Relaxed crystal structures

NiMn2O6 (P-31m), relaxed in r2SCAN+U+rVV10:
{"group": "P-31m", "cell": {"a": 4.904, "c": 4.42}, "sites": [["Ni", "1a", 0, 0, 0], ["Mn", "2c", "1/3", "2/3", 0], ["O", "6k", 0.3288, 0, 0.2147]]}

Mn2PtO6 (P-31m), relaxed in r2SCAN+U+rVV10:
{"group": "P-31m", "cell": {"a": 5.095, "c": 4.35}, "sites": [["Pt", "1a", 0, 0, 0], ["Mn", "2c", "1/3", "2/3", 0], ["O", "6k", 0.3467, 0, 0.2194]]}

KMn3O6 (Cmcm), relaxed in r2SCAN+U+rVV10:
{"group": "Cmcm", "cell": {"a": 8.532, "b": 5.117, "c": 12.759}, "sites": [["K", "4c", 0, 0.6902, 0.25], ["Mn", "4a", 0, 0, 0], ["Mn", "8e", 0.3347, 0, 0], ["O", "8f", 0, 0.3693, 0.0819], ["O", "16h", 0.1683, 0.8268, 0.0749]]}

MnB2O4 (Pbcn), relaxed in r2SCAN+U+rVV10:
{"group": "Pbcn", "cell": {"a": 11.259, "b": 4.302, "c": 5.793}, "sites": [["Mn", "4c", 0, 0.3306, 0.25], ["B", "8d", 0.1917, 0.8244, 0.1038], ["O", "8d", 0.0833, 0.7139, 0.0678], ["O", "8d", 0.2057, 0.1462, 0.1263]]}

Mn3Si4O12 (P-1), relaxed in r2SCAN+U+rVV10:
{"group": "P-1", "cell": {"a": 5.267, "b": 5.253, "c": 9.368, "alpha": 85.49, "beta": 96.24, "gamma": 118.45}, "sites": [["Mn", "1a", 0, 0, 0], ["Mn", "2i", 0.3448, 0.6529, 0.0004], ["Si", "2i", 0.734, 0.0112, 0.2989], ["Si", "2i", 0.0807, 0.6665, 0.2999], ["O", "2i", 0.0625, 0.6623, 0.1239], ["O", "2i", 0.3699, 0.3458, 0.1029], ["O", "2i", 0.6909, 0.0336, 0.1229], ["O", "2i", 0.9246, 0.8468, 0.3423], ["O", "2i", 0.4184, 0.8251, 0.3605], ["O", "2i", 0.9073, 0.3353, 0.3609]]}

Mn3Si2O9 (Cm), relaxed in r2SCAN+U+rVV10:
{"group": "Cm", "cell": {"a": 5.325, "b": 8.769, "c": 6.931, "beta": 101.43}, "sites": [["Mn", "2a", 0.485, 0, 0.484], ["Mn", "4b", 0.5091, 0.3378, 0.5012], ["Si", "4b", 0.0105, 0.3313, 0.0687], ["O", "2a", 0.1275, 0, 0.3579], ["O", "4b", 0.0785, 0.3356, 0.3121], ["O", "2a", 0.8319, 0, 0.6091], ["O", "4b", 0.8958, 0.3344, 0.6232], ["O", "2a", 0.4338, 0, -0.0093], ["O", "4b", 0.7666, 0.2225, -0.0022]]}

Mn2HfSi2O9 (Cm), relaxed in r2SCAN+U+rVV10:
{"group": "Cm", "cell": {"a": 5.49, "b": 9.032, "c": 6.816, "beta": 102.65}, "sites": [["Hf", "2a", 0.485, 0, 0.484], ["Mn", "4b", 0.4901, 0.3403, 0.4491], ["Si", "4b", -0.0048, 0.3309, 0.0186], ["O", "2a", 0.1059, 0, 0.311], ["O", "4b", 0.0633, 0.3365, 0.2659], ["O", "2a", 0.8597, 0, 0.5836], ["O", "4b", 0.8666, 0.3126, 0.5852], ["O", "2a", 0.4852, 0, -0.0668], ["O", "4b", 0.723, 0.2545, -0.0487]]}

Mn3Si6O16 (P-1), relaxed in r2SCAN+U+rVV10:
{"group": "P-1", "cell": {"a": 5.247, "b": 5.268, "c": 25.771, "alpha": 95.07, "beta": 89.63, "gamma": 118.8}, "sites": [["Mn", "2i", 0.952, 0.1293, 0.1816], ["Mn", "2i", 0.2988, 0.7842, 0.1815], ["Mn", "2i", 0.6053, 0.4744, 0.1816], ["Si", "2i", 0.6627, 0.2198, 0.2903], ["Si", "2i", 0.2413, 0.0389, 0.0729], ["Si", "2i", 0.0072, 0.8744, 0.2903], ["Si", "2i", 0.8966, 0.3843, 0.0728], ["Si", "2i", 0.8166, 0.6348, 0.437], ["Si", "2i", 0.153, 0.2963, 0.4373], ["O", "2i", 0.0035, 0.8246, 0.2264], ["O", "2i", 0.9007, 0.4342, 0.1368], ["O", "2i", 0.3136, 0.5032, 0.2191], ["O", "2i", 0.5904, 0.7553, 0.1441], ["O", "2i", 0.6332, 0.1966, 0.2265], ["O", "2i", 0.271, 0.062, 0.1367], ["O", "2i", 0.8505, 0.0674, 0.3059], ["O", "2i", 0.0518, 0.1896, 0.0574], ["O", "2i", 0.3409, 0.0476, 0.3128], ["O", "2i", 0.5628, 0.2124, 0.0504], ["O", "2i", 0.828, 0.5599, 0.3127], ["O", "2i", 0.0765, 0.6989, 0.0504], ["O", "2i", 0.8307, 0.6743, 0.4999], ["O", "2i", 0.9933, 0.954, 0.4162], ["O", "2i", 0.4792, 0.468, 0.4167], ["O", "2i", 0.9653, 0.4397, 0.4173]]}

NaMn3O6 (Cmcm), relaxed in r2SCAN+U+rVV10:
{"group": "Cmcm", "cell": {"a": 8.505, "b": 5.121, "c": 11.194}, "sites": [["Na", "4c", 0, 0.6811, 0.25], ["Mn", "4a", 0, 0, 0], ["Mn", "8e", 0.3343, 0, 0], ["O", "8f", 0, 0.372, 0.0937], ["O", "16h", 0.1671, 0.8254, 0.0855]]}

Mn3Si6O16 (P1), relaxed in r2SCAN+U+rVV10:
{"group": "P1", "cell": {"a": 5.264, "b": 5.251, "c": 25.68, "alpha": 87.26, "beta": 91.29, "gamma": 118.8}, "sites": [["Mn", "1a", 0.9115, 0.9882, 0.1816], ["Mn", "1a", 0.2564, 0.641, 0.1818], ["Mn", "1a", 0.5668, 0.3352, 0.1815], ["Mn", "1a", 0.0875, 0.0116, 0.8185], ["Mn", "1a", 0.7424, 0.3588, 0.8184], ["Mn", "1a", 0.4321, 0.6648, 0.8186], ["Si", "1a", 0.5969, 0.9924, 0.2902], ["Si", "1a", 0.2262, 0.9839, 0.0731], ["Si", "1a", 0.9427, 0.6484, 0.2905], ["Si", "1a", 0.8802, 0.328, 0.0727], ["Si", "1a", 0.4016, 0.0071, 0.7098], ["Si", "1a", 0.7727, 0.016, 0.927], ["Si", "1a", 0.0565, 0.3519, 0.7098], ["Si", "1a", 0.1187, 0.6719, 0.9274], ["Si", "1a", 0.7205, 0.2955, 0.4372], ["Si", "1a", 0.0589, 0.9589, 0.4373], ["Si", "1a", 0.0591, 0.93, 0.5629], ["Si", "1a", 0.7214, 0.2673, 0.5629], ["O", "1a", 0.9542, 0.6483, 0.2266], ["O", "1a", 0.8691, 0.3283, 0.1366], ["O", "1a", 0.265, 0.3321, 0.2191], ["O", "1a", 0.558, 0.644, 0.1441], ["O", "1a", 0.5824, 0.0188, 0.2263], ["O", "1a", 0.2407, 0.9573, 0.137], ["O", "1a", 0.7812, 0.8284, 0.3059], ["O", "1a", 0.0402, 0.1462, 0.0574], ["O", "1a", 0.2706, 0.8039, 0.3128], ["O", "1a", 0.5522, 0.1737, 0.0505], ["O", "1a", 0.7577, 0.3156, 0.3127], ["O", "1a", 0.0659, 0.6609, 0.0504], ["O", "1a", 0.0449, 0.3517, 0.7736], ["O", "1a", 0.1298, 0.6716, 0.8635], ["O", "1a", 0.7339, 0.6678, 0.781], ["O", "1a", 0.4408, 0.3559, 0.856], ["O", "1a", 0.4164, 0.981, 0.7737], ["O", "1a", 0.7581, 0.0426, 0.8631], ["O", "1a", 0.2172, 0.1713, 0.6942], ["O", "1a", 0.9586, 0.8537, 0.9427], ["O", "1a", 0.7285, 0.1969, 0.6874], ["O", "1a", 0.4467, 0.8262, 0.9496], ["O", "1a", 0.2409, 0.6842, 0.6873], ["O", "1a", 0.9329, 0.339, 0.9497], ["O", "1a", 0.7178, 0.2843, 0.5001], ["O", "1a", 0.9027, 0.6317, 0.4164], ["O", "1a", 0.3891, 0.1453, 0.4166], ["O", "1a", 0.8754, 0.1172, 0.4175], ["O", "1a", 0.0625, 0.9411, 0.5001], ["O", "1a", 0.8762, 0.5945, 0.5836], ["O", "1a", 0.3906, 0.0801, 0.5837], ["O", "1a", 0.9056, 0.1092, 0.5827]]}
